Relaxed structures from a DFT study of these cases:
- MoCl5 adsorbed on a full inhibitor layer of acetylacetone (enol) (bound by Hacac → C5H7O2* + ½ H2; 2.7 per nm²), less one molecule per cell, on bare W(110)
- the reaction [C5H7O2]* + MoCl5 → Cl* + [C5H7O2]MoCl4* at a full inhibitor layer of acetylacetone (enol) (bound by Hacac → C5H7O2* + ½ H2; 2.7 per nm²) on bare W(110)
- the reaction MoCl5 → MoCl4* + Cl* at a full inhibitor layer of acetylacetone (enol) (bound by Hacac → C5H7O2* + ½ H2; 2.7 per nm²), less one molecule per cell, on bare W(110)
- MoCl5 adsorbed on a full inhibitor layer of acetylacetone (enol) (bound by Hacac → C5H7O2* + ½ H2; 2.7 per nm²) on bare W(110)
- the reaction MoCl5 → MoCl4* + Cl* at a full inhibitor layer of acetylacetone (enol) (bound by Hacac → C5H7O2* + ½ H2; 2.7 per nm²) on bare W(110)

They can include metastable forms and reference structures, such as a clean host or a free molecule. Learned potentials proposed many of the starting structures, and made any amorphous part.

A slab (C15Cl5H21MoO6W84, net moment 0.9 μB), relaxed in r2SCAN+rVV10 with the first 42 atoms held:
132
Lattice="12.9382 0 0 -5.9863 11.47 0 0 0 25" pbc="T T F"
W 3.862 0.273 6
W 11.586 0.819 6
W 6.373 1.365 6
W 1.159 1.912 6
W 8.883 2.458 6
W 3.669 3.004 6
W -1.545 3.55 6
W 6.179 4.096 6
W 0.965 4.643 6
W 8.69 5.189 6
W 3.476 5.735 6
W -1.738 6.281 6
W 5.986 6.827 6
W 0.772 7.374 6
W 8.497 7.92 6
W 3.283 8.466 6
W -1.931 9.012 6
W 5.793 9.558 6
W 0.579 10.104 6
W -4.635 10.651 6
W 3.09 11.197 6
W 0 0 8.235
W 7.724 0.546 8.235
W 2.51 1.092 8.235
W 10.235 1.639 8.235
W 5.021 2.185 8.235
W -0.193 2.731 8.235
W 7.531 3.277 8.235
W 2.317 3.823 8.235
W 10.042 4.37 8.235
W 4.828 4.916 8.235
W -0.386 5.462 8.235
W 7.338 6.008 8.235
W 2.124 6.554 8.235
W -3.09 7.101 8.235
W 4.635 7.647 8.235
W -0.579 8.193 8.235
W 7.145 8.739 8.235
W 1.931 9.285 8.235
W -3.283 9.832 8.235
W 4.441 10.378 8.235
W -0.772 10.924 8.235
W 8.68 5.203 10.442
W 0.758 7.37 10.445
W -1.93 8.985 10.445
W 3.844 0.284 10.455
W 11.595 0.827 10.451
W 6.375 1.343 10.493
W 1.156 1.898 10.51
W 8.873 2.462 10.456
W 3.674 3.011 10.47
W -1.528 3.531 10.517
W 6.183 4.073 10.469
W 0.972 4.645 10.492
W 3.47 5.724 10.464
W -1.761 6.25 10.473
W 5.98 6.811 10.478
W 8.492 7.915 10.512
W 3.262 8.432 10.463
W 5.777 9.561 10.452
W 0.6 10.107 10.465
W -4.644 10.63 10.519
W 3.097 11.191 10.454
W -0.612 8.142 12.534
W 4.412 10.336 12.531
W 2.557 1.097 12.606
W 7.57 3.29 12.56
W -0.368 5.475 12.647
W -0.835 10.85 12.628
W 7.824 0.55 12.72
W 10.183 1.606 12.674
W -0.136 2.784 12.734
W 9.965 4.363 12.692
W 4.856 4.891 12.661
W 7.3 6.026 12.682
W 2.045 6.56 12.705
W -3.138 7.087 12.696
W 4.558 7.65 12.701
W 7.031 8.703 12.691
W 1.873 9.286 12.654
W -3.18 9.819 12.696
W 5.02 2.098 12.781
W 2.387 3.813 12.752
W 6.894 11.392 12.835
O 11.971 1.494 14.144
O 7.12 1.937 14.123
O -0.751 4.176 14.225
O 1.301 10.66 14.229
O -3.561 11.217 14.23
O -3.525 8.512 14.281
C 5.26 0.505 14.652
C 10.676 1.604 14.747
C -2.098 4.25 14.716
C 8.053 8.526 14.696
C 7.403 9.86 14.705
C -0.062 10.669 14.662
C -4.897 11.191 14.71
C 5.826 1.864 14.788
C 10.162 2.959 14.757
Cl 6.169 5.243 14.812
Mo 3.651 5.77 14.878
Cl 1.46 6.716 15.12
Cl 4.49 8.064 15.13
H 4.312 0.436 15.182
Cl 2.456 3.65 15.192
H 9.202 3.004 15.268
H 6.53 9.826 15.352
H -0.056 8.695 15.514
H 4.654 11.083 15.532
H -1.882 6.168 15.66
C 10.351 0.627 15.826
H 1.141 1.583 15.803
H 8.288 6.704 15.793
C -0.364 9.71 15.77
C -2.187 5.149 15.914
C 7.886 7.704 15.941
C 0.972 0.521 15.976
H 9.271 0.621 15.982
H -1.437 9.702 15.961
C 5.856 2.394 16.192
H 6.844 7.622 16.243
H 6.454 3.296 16.277
H 9.726 5.175 16.283
H -0.009 0.397 16.425
H 4.847 2.636 16.528
H 1.721 0.164 16.692
H -1.538 4.78 16.717
H 8.451 8.185 16.749
H 0.161 9.999 16.689
H 10.836 0.878 16.776
H 6.273 1.636 16.866
Cl 3.97 5.631 17.27

A slab (C15Cl5H21MoO6W84, net moment 0.9 μB), relaxed in r2SCAN+rVV10 with the first 42 atoms held:
132
Lattice="12.9382 0 0 -5.9863 11.47 0 0 0 25" pbc="T T F"
W 3.862 0.273 6
W 11.586 0.819 6
W 6.373 1.365 6
W 1.159 1.912 6
W 8.883 2.458 6
W 3.669 3.004 6
W -1.545 3.55 6
W 6.179 4.096 6
W 0.965 4.643 6
W 8.69 5.189 6
W 3.476 5.735 6
W -1.738 6.281 6
W 5.986 6.827 6
W 0.772 7.374 6
W 8.497 7.92 6
W 3.283 8.466 6
W -1.931 9.012 6
W 5.793 9.558 6
W 0.579 10.104 6
W -4.635 10.651 6
W 3.09 11.197 6
W 0 0 8.235
W 7.724 0.546 8.235
W 2.51 1.092 8.235
W 10.235 1.639 8.235
W 5.021 2.185 8.235
W -0.193 2.731 8.235
W 7.531 3.277 8.235
W 2.317 3.823 8.235
W 10.042 4.37 8.235
W 4.828 4.916 8.235
W -0.386 5.462 8.235
W 7.338 6.008 8.235
W 2.124 6.554 8.235
W -3.09 7.101 8.235
W 4.635 7.647 8.235
W -0.579 8.193 8.235
W 7.145 8.739 8.235
W 1.931 9.285 8.235
W -3.283 9.832 8.235
W 4.441 10.378 8.235
W -0.772 10.924 8.235
W 8.68 5.203 10.442
W 0.758 7.369 10.445
W -1.93 8.985 10.445
W 3.844 0.284 10.455
W 11.595 0.828 10.452
W 6.375 1.343 10.492
W 1.156 1.899 10.51
W 8.873 2.462 10.456
W 3.674 3.011 10.47
W -1.528 3.532 10.517
W 6.183 4.073 10.47
W 0.972 4.645 10.493
W 3.471 5.724 10.464
W -1.76 6.251 10.472
W 5.98 6.811 10.478
W 8.492 7.916 10.513
W 3.263 8.432 10.463
W 5.777 9.561 10.452
W 0.6 10.107 10.465
W -4.645 10.63 10.519
W 3.097 11.191 10.454
W -0.611 8.143 12.534
W 4.412 10.336 12.53
W 2.556 1.096 12.605
W 7.57 3.29 12.559
W -0.368 5.474 12.647
W -0.835 10.85 12.627
W 7.825 0.549 12.721
W 10.183 1.607 12.675
W -0.134 2.784 12.734
W 9.965 4.364 12.691
W 4.858 4.89 12.662
W 7.3 6.026 12.683
W 2.045 6.56 12.706
W -3.137 7.087 12.695
W 4.558 7.65 12.702
W 7.032 8.703 12.691
W 1.873 9.287 12.653
W -3.18 9.818 12.696
W 5.021 2.098 12.781
W 2.388 3.813 12.751
W 6.894 11.393 12.834
O 11.973 1.495 14.145
O 7.12 1.938 14.124
O -0.75 4.177 14.226
O 1.305 10.661 14.232
O -3.56 11.216 14.231
O -3.524 8.511 14.281
C 5.262 0.504 14.651
C 10.679 1.605 14.748
C -2.098 4.25 14.716
C 8.053 8.524 14.695
C 7.403 9.859 14.704
C -0.059 10.668 14.662
C -4.895 11.189 14.71
C 5.827 1.863 14.788
C 10.163 2.958 14.756
Cl 6.171 5.242 14.811
Mo 3.652 5.769 14.879
Cl 1.461 6.712 15.121
Cl 4.49 8.062 15.131
H 4.314 0.433 15.181
Cl 2.456 3.648 15.192
H 9.203 3.002 15.267
H 6.53 9.825 15.351
H -0.056 8.693 15.51
H 4.657 11.083 15.532
H -1.884 6.167 15.661
C 10.354 0.627 15.826
H 1.139 1.581 15.804
H 8.29 6.703 15.795
C -0.362 9.707 15.768
C -2.187 5.148 15.914
C 7.887 7.704 15.942
C 0.974 0.519 15.976
H 9.274 0.62 15.982
H -1.436 9.701 15.959
C 5.854 2.39 16.193
H 6.845 7.62 16.242
H 6.435 3.303 16.279
H 9.725 5.172 16.284
H -0.007 0.393 16.428
H 4.842 2.612 16.533
H 1.724 0.163 16.691
H -1.538 4.779 16.717
H 8.45 8.186 16.75
H 0.163 9.994 16.687
H 10.838 0.877 16.777
H 6.287 1.638 16.863
Cl 3.971 5.624 17.27

A slab (C15Cl5H21MoO6W84, net moment 0.9 μB), relaxed in r2SCAN+rVV10 with the first 42 atoms held:
132
Lattice="12.9382 0 0 -5.9863 11.47 0 0 0 25" pbc="T T F"
W 3.862 0.273 6
W 11.586 0.819 6
W 6.373 1.365 6
W 1.159 1.912 6
W 8.883 2.458 6
W 3.669 3.004 6
W -1.545 3.55 6
W 6.179 4.096 6
W 0.965 4.643 6
W 8.69 5.189 6
W 3.476 5.735 6
W -1.738 6.281 6
W 5.986 6.827 6
W 0.772 7.374 6
W 8.497 7.92 6
W 3.283 8.466 6
W -1.931 9.012 6
W 5.793 9.558 6
W 0.579 10.104 6
W -4.635 10.651 6
W 3.09 11.197 6
W 0 0 8.235
W 7.724 0.546 8.235
W 2.51 1.092 8.235
W 10.235 1.639 8.235
W 5.021 2.185 8.235
W -0.193 2.731 8.235
W 7.531 3.277 8.235
W 2.317 3.823 8.235
W 10.042 4.37 8.235
W 4.828 4.916 8.235
W -0.386 5.462 8.235
W 7.338 6.008 8.235
W 2.124 6.554 8.235
W -3.09 7.101 8.235
W 4.635 7.647 8.235
W -0.579 8.193 8.235
W 7.145 8.739 8.235
W 1.931 9.285 8.235
W -3.283 9.832 8.235
W 4.441 10.378 8.235
W -0.772 10.924 8.235
W 8.68 5.203 10.442
W 0.759 7.369 10.444
W -1.93 8.985 10.445
W 3.844 0.284 10.455
W 11.595 0.827 10.451
W 6.376 1.343 10.493
W 1.157 1.898 10.51
W 8.873 2.462 10.456
W 3.675 3.011 10.47
W -1.528 3.531 10.517
W 6.183 4.073 10.47
W 0.972 4.645 10.492
W 3.471 5.724 10.465
W -1.761 6.251 10.473
W 5.98 6.811 10.478
W 8.493 7.916 10.513
W 3.263 8.431 10.463
W 5.777 9.562 10.452
W 0.6 10.106 10.464
W -4.644 10.63 10.519
W 3.097 11.19 10.453
W -0.611 8.143 12.535
W 4.411 10.337 12.53
W 2.557 1.096 12.605
W 7.568 3.29 12.561
W -0.368 5.475 12.647
W -0.835 10.849 12.626
W 7.823 0.549 12.719
W 10.184 1.605 12.673
W -0.136 2.784 12.732
W 9.965 4.364 12.691
W 4.857 4.891 12.662
W 7.301 6.027 12.681
W 2.045 6.56 12.706
W -3.137 7.088 12.696
W 4.558 7.65 12.702
W 7.032 8.702 12.691
W 1.874 9.287 12.654
W -3.18 9.82 12.696
W 5.021 2.097 12.782
W 2.388 3.814 12.751
W 6.895 11.393 12.834
O 11.972 1.494 14.142
O 7.123 1.937 14.126
O -0.745 4.176 14.229
O 1.305 10.658 14.232
O -3.559 11.216 14.23
O -3.525 8.511 14.281
C 5.263 0.501 14.654
C 10.677 1.606 14.746
C -2.094 4.251 14.715
C 8.052 8.526 14.696
C 7.402 9.861 14.705
C -0.058 10.666 14.663
C -4.895 11.191 14.71
C 5.828 1.861 14.79
C 10.164 2.961 14.756
Cl 6.174 5.242 14.81
Mo 3.654 5.768 14.877
Cl 1.464 6.714 15.122
Cl 4.491 8.061 15.131
H 4.315 0.431 15.182
Cl 2.456 3.649 15.191
H 9.205 3.007 15.267
H 6.53 9.827 15.352
H -0.061 8.687 15.505
H 4.652 11.084 15.529
H -1.88 6.17 15.656
C 10.351 0.628 15.825
H 1.146 1.583 15.802
H 8.289 6.705 15.794
C -0.362 9.702 15.766
C -2.185 5.152 15.911
C 7.886 7.706 15.942
C 0.974 0.522 15.975
H 9.271 0.623 15.982
H -1.436 9.7 15.961
C 5.855 2.385 16.195
H 6.844 7.622 16.244
H 6.407 3.315 16.281
H 9.727 5.178 16.279
H -0.009 0.402 16.423
H 4.839 2.572 16.545
H 1.719 0.162 16.693
H -1.538 4.783 16.716
H 0.166 9.984 16.685
H 10.838 0.877 16.774
H 8.45 8.187 16.75
H 6.316 1.643 16.857
Cl 3.976 5.626 17.269

A slab (C15Cl5H21MoO6W84, net moment 1.1 μB), relaxed in r2SCAN+rVV10 with the first 42 atoms held:
132
Lattice="12.9382 0 0 -5.9863 11.47 0 0 0 25" pbc="T T F"
W 3.862 0.273 6
W 11.586 0.819 6
W 6.373 1.365 6
W 1.159 1.912 6
W 8.883 2.458 6
W 3.669 3.004 6
W -1.545 3.55 6
W 6.179 4.096 6
W 0.965 4.643 6
W 8.69 5.189 6
W 3.476 5.735 6
W -1.738 6.281 6
W 5.986 6.827 6
W 0.772 7.374 6
W 8.497 7.92 6
W 3.283 8.466 6
W -1.931 9.012 6
W 5.793 9.558 6
W 0.579 10.104 6
W -4.635 10.651 6
W 3.09 11.197 6
W 0 0 8.235
W 7.724 0.546 8.235
W 2.51 1.092 8.235
W 10.235 1.639 8.235
W 5.021 2.185 8.235
W -0.193 2.731 8.235
W 7.531 3.277 8.235
W 2.317 3.823 8.235
W 10.042 4.37 8.235
W 4.828 4.916 8.235
W -0.386 5.462 8.235
W 7.338 6.008 8.235
W 2.124 6.554 8.235
W -3.09 7.101 8.235
W 4.635 7.647 8.235
W -0.579 8.193 8.235
W 7.145 8.739 8.235
W 1.931 9.285 8.235
W -3.283 9.832 8.235
W 4.441 10.378 8.235
W -0.772 10.924 8.235
W 3.841 0.286 10.448
W 11.594 0.825 10.45
W 8.678 5.188 10.45
W -1.93 8.998 10.431
W 5.78 9.559 10.448
W 3.095 11.193 10.443
W 6.377 1.36 10.511
W 1.15 1.898 10.501
W 8.871 2.455 10.451
W 3.673 3.012 10.476
W -1.536 3.532 10.512
W 6.181 4.068 10.498
W 0.965 4.638 10.485
W 3.475 5.718 10.482
W -1.746 6.262 10.482
W 5.976 6.805 10.475
W 0.754 7.375 10.451
W 8.505 7.928 10.482
W 3.271 8.436 10.453
W 0.598 10.1 10.473
W -4.65 10.634 10.506
W 4.422 10.331 12.527
W 2.542 1.092 12.612
W 10.167 1.586 12.65
W -0.379 5.468 12.643
W 7.362 6.067 12.603
W 2.088 6.58 12.647
W -0.56 8.171 12.62
W 1.924 9.315 12.639
W -0.826 10.819 12.607
W 7.816 0.559 12.731
W -0.161 2.783 12.741
W 7.543 3.28 12.667
W 2.338 3.803 12.743
W 9.979 4.364 12.703
W 4.832 4.888 12.75
W -3.133 7.096 12.658
W 4.583 7.639 12.729
W 7.037 8.709 12.683
W -3.188 9.808 12.672
W 4.975 2.058 12.803
W 6.902 11.398 12.829
O 11.963 1.469 14.143
O 7.121 1.877 14.189
O -0.897 4.116 14.183
O -3.553 11.204 14.227
O -3.511 8.502 14.269
O 1.439 10.672 14.282
C 5.281 0.415 14.592
Cl 6.76 4.806 14.552
Cl 0.283 6.855 14.617
C 10.655 1.534 14.73
C 10.724 4.171 14.746
C 8.07 8.515 14.687
C 7.419 9.842 14.716
C 0.065 10.613 14.653
C -4.888 11.177 14.708
C 5.795 1.79 14.793
C 10.095 2.86 14.783
Mo 3.507 5.75 14.763
H 4.342 0.275 15.124
Cl 2.15 3.807 15.191
Cl 4.491 7.957 15.153
H 9.136 2.863 15.296
H 6.546 9.805 15.363
H 4.671 10.983 15.436
H -2.104 6.089 15.732
H 8.34 6.667 15.718
C 10.342 0.508 15.768
H 1.24 1.551 15.814
H 9.261 0.467 15.912
C 7.879 7.638 15.889
H 0.507 8.95 15.943
C -0.151 9.815 15.911
C 0.993 0.503 15.978
C -2.307 5.043 15.963
H -1.186 9.477 15.985
H 6.828 7.488 16.127
C 5.718 2.293 16.203
H 5.964 3.343 16.32
H -0.008 0.445 16.397
H 9.623 4.972 16.375
H 4.692 2.172 16.555
H 1.695 0.093 16.714
H 10.815 0.728 16.731
H -1.6 4.706 16.73
H 8.37 8.104 16.752
H 0.076 10.441 16.781
H 6.375 1.7 16.851
Cl 4.107 5.482 17.078
